Relaxed surfaces of Hf3B5In (P-6m2)

Miller indices refer to the conventional cell with roughly a = 3.2 Å, c = 25.1 Å. A slab's termination, or an adsorbate's site, needn't be the most stable one. Unless it was free, the lattice is the bulk crystal's, which may come from another functional.

A (0001) slab (10 B, 6 Hf and 2 In atoms), relaxed in r2SCAN:
18
Lattice="3.1577 0 0 -1.5788 2.7346 0 0 0 37.2368" pbc="T T F"
In 0 1.823 7.477
Hf 0 0 10.006
B 1.579 0.912 11.672
B 0 1.823 11.677
Hf 0 0 13.41
B 1.579 0.912 15.15
B 0 1.823 15.15
Hf 0 0 16.891
B 1.579 0.912 18.618
B 0 1.823 18.618
Hf 0 0 20.346
B 1.579 0.912 22.087
B 0 1.823 22.086
Hf 0 0 23.827
B 1.579 0.912 25.565
B 0 1.823 25.56
Hf 0 0 27.231
In 0 1.823 29.76

A (10-14) slab (50 B, 30 Hf and 10 In atoms), relaxed in r2SCAN with the first 52 atoms held:
90
Lattice="3.1577 0 0 0 27.3705 0 0 0 30.5068" pbc="T T F"
Hf 0 18.226 11.838
B 0 0.265 11.963
B 1.579 16.275 11.982
Hf 1.579 25.674 12.102
B 0 23.728 12.248
Hf 0 5.718 12.351
B 1.579 3.809 12.514
In 0 11.35 12.818
B 0 15.9 12.813
Hf 1.579 14.003 12.98
B 1.579 23.363 13.083
Hf 0 21.417 13.229
B 0 3.456 13.354
B 1.579 19.457 13.369
Hf 1.579 1.494 13.493
B 0 26.905 13.633
In 1.579 7.642 14.184
B 0 19.091 14.204
Hf 1.579 17.133 14.345
B 0 15.182 14.489
B 1.579 26.543 14.469
Hf 0 24.581 14.608
B 1.579 22.635 14.754
Hf 1.579 4.625 14.858
B 0 2.717 15.02
In 1.579 10.257 15.324
B 1.579 14.807 15.319
Hf 0 12.91 15.487
B 0 22.27 15.59
Hf 1.579 20.324 15.736
B 1.579 2.363 15.861
B 0 18.364 15.876
Hf 0 0.401 16
B 1.579 25.812 16.14
In 0 6.549 16.691
B 1.579 17.998 16.711
Hf 0 16.04 16.851
B 1.579 14.089 16.995
B 0 25.45 16.976
Hf 1.579 23.488 17.115
B 0 21.542 17.261
Hf 0 3.532 17.365
B 1.579 1.624 17.527
In 0 9.164 17.831
B 0 13.714 17.826
Hf 1.579 11.817 17.993
B 1.579 21.178 18.097
Hf 0 19.231 18.243
B 0 1.27 18.367
B 1.579 17.271 18.383
Hf 1.579 26.679 18.506
B 0 24.719 18.647
B 1.579 5.772 7.795
B 0 5.575 8.255
Hf 1.579 3.534 8.499
B 0 1.741 8.745
B 1.579 1.31 9.413
Hf 0 26.733 9.607
Hf 1.579 6.764 9.84
B 1.579 24.928 9.826
B 0 4.858 9.997
B 0 24.451 10.498
Hf 1.579 22.493 10.737
B 1.579 4.509 10.833
B 0 20.668 10.947
Hf 0 2.574 11.029
B 1.579 0.603 11.121
In 0 8.865 11.41
B 1.579 20.184 11.607
B 0 16.914 19.227
In 1.579 5.452 19.255
Hf 1.579 14.949 19.317
B 1.579 24.27 19.371
B 0 13.016 19.525
Hf 0 22.423 19.603
Hf 1.579 2.473 19.838
B 1.579 20.454 19.853
B 1.579 12.627 20.348
In 1.579 8.079 20.491
Hf 0 10.713 20.486
B 0 19.969 20.517
Hf 1.579 18.151 20.735
B 0 16.179 20.955
B 1.579 15.709 21.617
Hf 0 13.897 21.849
In 0 4.303 21.856
B 1.579 11.929 22.051
B 0 11.444 22.728
In 0 7.022 23.079
Hf 1.579 9.782 23.115

A (10-14) slab (50 B, 30 Hf and 10 In atoms), relaxed in r2SCAN with the first 31 atoms held:
90
Lattice="3.1577 0 0 0 27.3705 0 0 0 27.3878" pbc="T T F"
B 0 21.542 11.532
Hf 0 3.532 11.635
B 1.579 1.624 11.798
In 0 9.164 12.102
B 0 13.714 12.097
Hf 1.579 11.817 12.264
B 1.579 21.178 12.368
Hf 0 19.231 12.514
B 0 1.27 12.638
B 1.579 17.271 12.653
Hf 1.579 26.679 12.777
B 0 24.719 12.917
In 1.579 5.456 13.469
B 0 16.905 13.488
Hf 1.579 14.948 13.629
B 0 12.997 13.773
B 1.579 24.357 13.754
Hf 0 22.395 13.893
B 1.579 20.449 14.039
Hf 1.579 2.439 14.142
B 0 0.531 14.305
In 1.579 8.071 14.609
B 1.579 12.621 14.604
Hf 0 10.724 14.771
B 0 20.085 14.874
Hf 1.579 18.139 15.02
B 1.579 0.177 15.145
B 0 16.178 15.16
Hf 0 25.586 15.284
B 1.579 23.627 15.424
In 0 4.363 15.975
Hf 0 21.316 7.592
B 0 3.266 7.697
Hf 1.579 1.452 7.759
B 1.579 19.546 7.755
B 0 26.962 8.021
B 0 19.092 8.416
In 1.579 7.67 8.485
Hf 1.579 17.154 8.654
B 1.579 26.53 8.69
Hf 1.579 4.532 8.872
B 0 15.324 8.868
Hf 0 24.604 8.919
B 1.579 22.635 9.016
B 0 2.639 9.323
In 1.579 10.446 9.282
B 1.579 14.852 9.512
Hf 0 13.025 9.759
B 0 22.26 9.841
Hf 1.579 20.341 10.049
B 1.579 2.336 10.137
B 0 18.358 10.144
Hf 0 0.382 10.314
B 1.579 25.805 10.411
In 0 6.471 10.935
B 1.579 17.989 10.973
Hf 0 16.057 11.169
B 0 25.429 11.232
B 1.579 14.108 11.276
Hf 1.579 23.478 11.381
B 1.579 15.792 15.986
Hf 0 13.84 16.083
B 1.579 11.904 16.296
B 0 23.274 16.268
Hf 1.579 21.304 16.355
B 0 19.366 16.566
Hf 0 1.35 16.686
B 1.579 26.813 16.783
B 0 11.524 17.123
In 0 6.959 17.248
Hf 1.579 9.602 17.255
B 1.579 18.997 17.397
Hf 0 16.983 17.543
B 0 26.438 17.574
B 1.579 15.027 17.691
Hf 1.579 24.498 17.859
B 0 22.543 17.966
B 0 14.598 18.387
Hf 1.579 12.783 18.615
B 1.579 22.086 18.628
In 1.579 3.202 18.721
B 0 10.811 18.817
Hf 0 20.336 18.879
B 1.579 18.289 19.145
Hf 1.579 0.041 19.183
B 0 25.789 19.176
B 1.579 10.329 19.496
B 0 18.089 19.6
In 1.579 5.942 19.85
Hf 0 8.674 19.885

A (10-10) slab (40 B, 24 Hf and 8 In atoms), relaxed in r2SCAN with the first 30 atoms held:
72
Lattice="3.1577 0 0 0 25.0897 0 0 0 25.9385" pbc="T T F"
B 0 0 11.146
B 0 3.467 11.146
B 0 6.938 11.146
In 0 11.118 11.146
In 0 13.971 11.146
B 0 18.152 11.146
B 0 21.623 11.146
B 1.579 0 12.058
B 1.579 3.469 12.058
B 1.579 6.949 12.058
B 1.579 18.14 12.058
B 1.579 21.621 12.058
Hf 0 1.726 12.969
Hf 0 5.207 12.969
Hf 0 8.622 12.969
Hf 0 16.468 12.969
Hf 0 19.883 12.969
Hf 0 23.364 12.969
B 1.579 0 13.881
B 1.579 3.467 13.881
B 1.579 6.938 13.881
In 1.579 11.118 13.881
In 1.579 13.971 13.881
B 1.579 18.152 13.881
B 1.579 21.623 13.881
B 0 0 14.792
B 0 3.469 14.792
B 0 6.949 14.792
B 0 18.14 14.792
B 0 21.621 14.792
Hf 0 8.473 7.541
Hf 0 16.658 7.533
Hf 0 23.342 7.616
In 1.579 11.095 8.101
In 1.579 14.035 8.076
B 1.579 7.1 8.504
B 1.579 18.022 8.497
B 1.579 21.779 8.486
B 1.579 24.915 8.488
B 1.579 3.46 8.74
B 0 3.471 9.253
B 0 6.988 9.333
B 0 18.145 9.327
B 0 21.634 9.293
B 0 25.032 9.299
Hf 1.579 1.662 10.214
Hf 1.579 5.26 10.233
Hf 1.579 19.896 10.201
Hf 1.579 8.686 10.282
Hf 1.579 16.421 10.268
Hf 1.579 23.349 10.324
Hf 1.579 19.897 15.614
Hf 1.579 1.76 15.653
Hf 1.579 5.167 15.656
Hf 1.579 8.559 15.791
Hf 1.579 16.525 15.794
Hf 1.579 23.361 15.751
B 0 3.458 16.604
B 0 21.616 16.645
B 0 0.016 16.655
B 0 6.91 16.697
In 0 11.096 16.737
In 0 13.973 16.733
B 0 18.198 16.662
B 1.579 0.148 17.461
B 1.579 3.456 17.496
B 1.579 6.754 17.48
B 1.579 18.356 17.458
B 1.579 21.479 17.458
Hf 0 1.701 18.318
Hf 0 5.184 18.329
Hf 0 19.921 18.332

A (10-13) slab (40 B, 24 Hf and 8 In atoms), relaxed in r2SCAN with the first 31 atoms held:
72
Lattice="3.1577 0 0 1.5788 26.397 0 0 0 27.5828" pbc="T T F"
B 1.579 1.312 11.62
Hf 3.158 22.207 11.739
B 3.158 16.675 11.848
B 1.579 20.269 12.064
Hf 1.579 14.802 12.195
In 3.158 12.146 12.285
Hf 3.158 6.495 12.355
B 3.158 1.03 12.487
B 1.579 4.611 12.698
Hf 3.158 25.487 12.811
B 3.158 19.984 12.93
B 1.579 23.564 13.141
Hf 1.579 18.049 13.256
B 3.158 4.339 13.568
B 3.158 16.12 13.585
Hf 1.579 2.399 13.893
In 1.579 8.585 13.998
B 3.158 23.281 14.008
B 3.158 0.462 14.219
Hf 1.579 21.357 14.338
B 1.579 15.825 14.447
B 3.158 19.419 14.663
Hf 3.158 13.952 14.794
In 1.579 11.296 14.884
Hf 1.579 5.645 14.955
B 1.579 0.181 15.086
B 3.158 3.761 15.298
Hf 1.579 24.638 15.411
B 1.579 19.134 15.529
B 3.158 22.714 15.741
Hf 3.158 17.199 15.855
Hf 1.579 0.674 7.715
B 1.579 6.12 7.8
B 1.579 25.342 8.043
B 3.158 5.97 8.302
Hf 1.579 4.014 8.734
B 3.158 24.941 8.741
B 3.158 2.1 9.032
Hf 1.579 23.023 9.158
B 3.158 21.221 9.542
Hf 1.579 7.294 9.738
B 1.579 1.821 9.882
B 3.158 5.433 10.096
B 1.579 20.808 10.244
Hf 1.579 26.324 10.266
B 3.158 24.387 10.531
Hf 3.158 18.872 10.694
B 1.579 5.152 10.952
B 1.579 17.051 11.09
In 3.158 9.519 11.163
Hf 3.158 3.228 11.309
B 1.579 24.097 11.387
B 1.579 3.506 16.157
B 1.579 15.289 16.219
Hf 3.158 1.606 16.44
B 1.579 22.327 16.51
In 3.158 7.715 16.706
Hf 3.158 20.542 16.908
B 3.158 26.042 16.893
B 3.158 14.98 17.079
B 1.579 18.589 17.345
Hf 1.579 13.091 17.379
B 1.579 25.871 17.375
Hf 3.158 4.822 17.527
In 3.158 10.446 17.635
B 3.158 18.183 18.054
Hf 1.579 16.392 18.446
B 3.158 14.441 18.844
In 1.579 6.785 19.393
B 1.579 14.014 19.555
Hf 3.158 12.373 20.068
In 1.579 9.611 20.336

A (10-12) slab (40 B, 24 Hf and 8 In atoms), relaxed in r2SCAN with the first 32 atoms held:
72
Lattice="3.1577 0 0 0 25.6789 0 0 0 27.7724" pbc="T T F"
B 0 20.737 11.518
Hf 0 3.922 11.584
In 0 12.874 11.67
Hf 1.579 18.844 12.038
B 1.579 2.028 12.104
Hf 0 7.259 12.312
B 0 24.126 12.257
B 0 16.959 12.56
B 1.579 5.419 12.844
Hf 1.579 22.246 12.78
B 0 1.836 12.996
B 0 20.351 13.3
B 1.579 16.753 13.449
Hf 1.579 25.618 13.515
B 0 5.237 13.737
In 1.579 9.504 13.734
Hf 0 14.925 13.983
B 0 23.737 14.038
B 1.579 20.154 14.19
Hf 1.579 3.34 14.256
In 1.579 12.292 14.342
Hf 0 18.262 14.71
B 0 1.446 14.776
B 1.579 23.543 14.929
Hf 1.579 6.677 14.984
B 1.579 16.377 15.232
B 0 4.837 15.516
Hf 0 21.663 15.452
B 1.579 1.253 15.667
B 1.579 19.768 15.972
B 0 16.171 16.12
Hf 0 25.035 16.187
B 1.579 6.425 7.812
B 0 6.322 8.308
Hf 1.579 4.374 8.934
B 0 2.637 9.525
Hf 1.579 7.792 9.624
B 0 5.964 10.157
B 1.579 17.413 10.213
Hf 0 22.728 10.22
B 1.579 2.361 10.271
B 0 17.312 10.721
B 1.579 21.028 10.724
In 0 10.146 10.804
Hf 0 0.551 10.883
B 1.579 5.781 11.046
Hf 1.579 15.463 11.354
B 1.579 24.313 11.369
B 1.579 4.644 16.398
In 0 8.894 16.527
Hf 1.579 14.341 16.701
B 1.579 23.176 16.741
B 0 19.56 16.849
Hf 0 2.736 16.881
In 0 11.681 17.146
Hf 1.579 17.659 17.327
B 1.579 0.922 17.492
Hf 0 6.092 17.632
B 0 22.979 17.626
B 0 15.816 17.917
B 0 0.63 18.239
Hf 1.579 21.032 18.157
B 0 19.15 18.673
B 1.579 15.628 18.798
Hf 1.579 24.598 18.827
In 1.579 8.248 19.294
Hf 0 13.8 19.339
B 1.579 18.862 19.435
B 0 22.631 19.477
In 1.579 11.161 19.948
Hf 0 17.16 19.948
B 1.579 22.531 19.961

A (10-11) slab (40 B, 24 Hf and 8 In atoms), relaxed in r2SCAN with the first 28 atoms held:
72
Lattice="3.1577 0 0 1.5788 25.2383 0 0 0 26.6362" pbc="T T F"
B 1.579 6.415 11.126
B 3.158 17.65 11.434
Hf 3.158 1.123 11.466
Hf 3.158 4.583 11.843
B 3.158 21.101 11.81
Hf 3.158 7.979 12.213
B 3.158 24.547 12.185
B 1.579 17.54 12.339
B 1.579 2.755 12.561
B 1.579 21 12.716
B 1.579 6.205 12.937
Hf 3.158 15.778 13.063
B 1.579 24.448 13.092
In 1.579 10.362 13.39
Hf 3.158 19.173 13.434
B 3.158 2.658 13.467
In 1.579 13.198 13.699
B 3.158 6.118 13.845
Hf 3.158 22.634 13.811
Hf 1.579 0.827 14.185
B 1.579 17.354 14.152
B 1.579 20.805 14.528
Hf 1.579 4.287 14.562
Hf 1.579 7.682 14.932
B 1.579 24.251 14.904
B 3.158 17.243 15.057
B 3.158 2.458 15.279
B 3.158 20.704 15.434
B 1.579 6.7 7.829
B 3.158 6.651 8.349
Hf 3.158 23.201 8.482
Hf 1.579 1.374 8.847
B 1.579 17.861 9.058
Hf 1.579 4.833 9.174
B 1.579 21.558 9.173
Hf 1.579 8.234 9.484
B 1.579 24.837 9.486
B 3.158 17.817 9.565
B 3.158 3.012 9.84
B 3.158 21.348 9.956
B 3.158 6.488 10.219
Hf 1.579 16.028 10.396
B 3.158 24.733 10.376
In 3.158 10.66 10.457
B 1.579 2.928 10.738
In 3.158 13.458 10.727
Hf 1.579 19.527 10.683
Hf 1.579 22.96 11.142
B 3.158 5.937 15.658
Hf 1.579 15.484 15.835
B 3.158 24.132 15.81
Hf 1.579 18.85 16.1
B 1.579 2.385 16.188
In 3.158 10.069 16.211
Hf 1.579 22.264 16.544
B 1.579 5.85 16.553
In 3.158 12.902 16.565
Hf 3.158 0.565 16.9
B 3.158 17.082 16.882
Hf 3.158 4.05 17.216
B 3.158 20.469 17.282
Hf 3.158 7.424 17.62
B 3.158 23.919 17.691
B 1.579 16.991 17.778
B 1.579 2.25 18.062
B 1.579 20.267 18.07
B 1.579 23.89 18.215
Hf 3.158 15.237 18.519
B 3.158 2.17 18.575
Hf 3.158 18.631 18.76
In 1.579 9.727 19.047
In 1.579 12.685 19.395

A (10-10) slab (40 B, 24 Hf and 8 In atoms), relaxed in r2SCAN with the first 36 atoms held:
72
Lattice="3.1577 0 0 0 25.0897 0 0 0 26.8501" pbc="T T F"
B 1.579 0 11.146
B 1.579 3.469 11.146
B 1.579 6.949 11.146
B 1.579 18.14 11.146
B 1.579 21.621 11.146
Hf 0 1.726 12.058
Hf 0 5.207 12.058
Hf 0 8.622 12.058
Hf 0 16.468 12.058
Hf 0 19.883 12.058
Hf 0 23.364 12.058
B 1.579 0 12.969
B 1.579 3.467 12.969
B 1.579 6.938 12.969
In 1.579 11.118 12.969
In 1.579 13.971 12.969
B 1.579 18.152 12.969
B 1.579 21.623 12.969
B 0 0 13.881
B 0 3.469 13.881
B 0 6.949 13.881
B 0 18.14 13.881
B 0 21.621 13.881
Hf 1.579 1.726 14.792
Hf 1.579 5.207 14.792
Hf 1.579 8.622 14.792
Hf 1.579 16.468 14.792
Hf 1.579 19.883 14.792
Hf 1.579 23.364 14.792
B 0 0 15.704
B 0 3.467 15.704
B 0 6.938 15.704
In 0 11.118 15.704
In 0 13.971 15.704
B 0 18.152 15.704
B 0 21.623 15.704
B 1.579 6.891 7.837
B 1.579 18.199 7.837
B 0 6.892 8.359
B 0 18.197 8.359
Hf 1.579 8.591 9.321
Hf 1.579 16.499 9.321
Hf 1.579 1.702 9.426
Hf 1.579 5.178 9.375
Hf 1.579 19.912 9.375
Hf 1.579 23.388 9.426
In 0 11.128 9.994
In 0 13.961 9.994
B 0 0 10.238
B 0 3.423 10.24
B 0 6.929 10.238
B 0 18.161 10.238
B 0 21.667 10.24
B 1.579 0 16.615
B 1.579 3.494 16.613
B 1.579 6.969 16.599
B 1.579 18.121 16.599
B 1.579 21.596 16.613
Hf 0 1.763 17.522
Hf 0 5.252 17.457
Hf 0 8.649 17.478
Hf 0 16.441 17.478
Hf 0 19.838 17.457
Hf 0 23.327 17.522
B 1.579 0 18.502
B 1.579 3.56 18.499
B 1.579 21.53 18.499
In 1.579 11.077 18.588
In 1.579 14.012 18.588
B 0 0 19.035
B 0 3.538 19.019
B 0 21.552 19.019
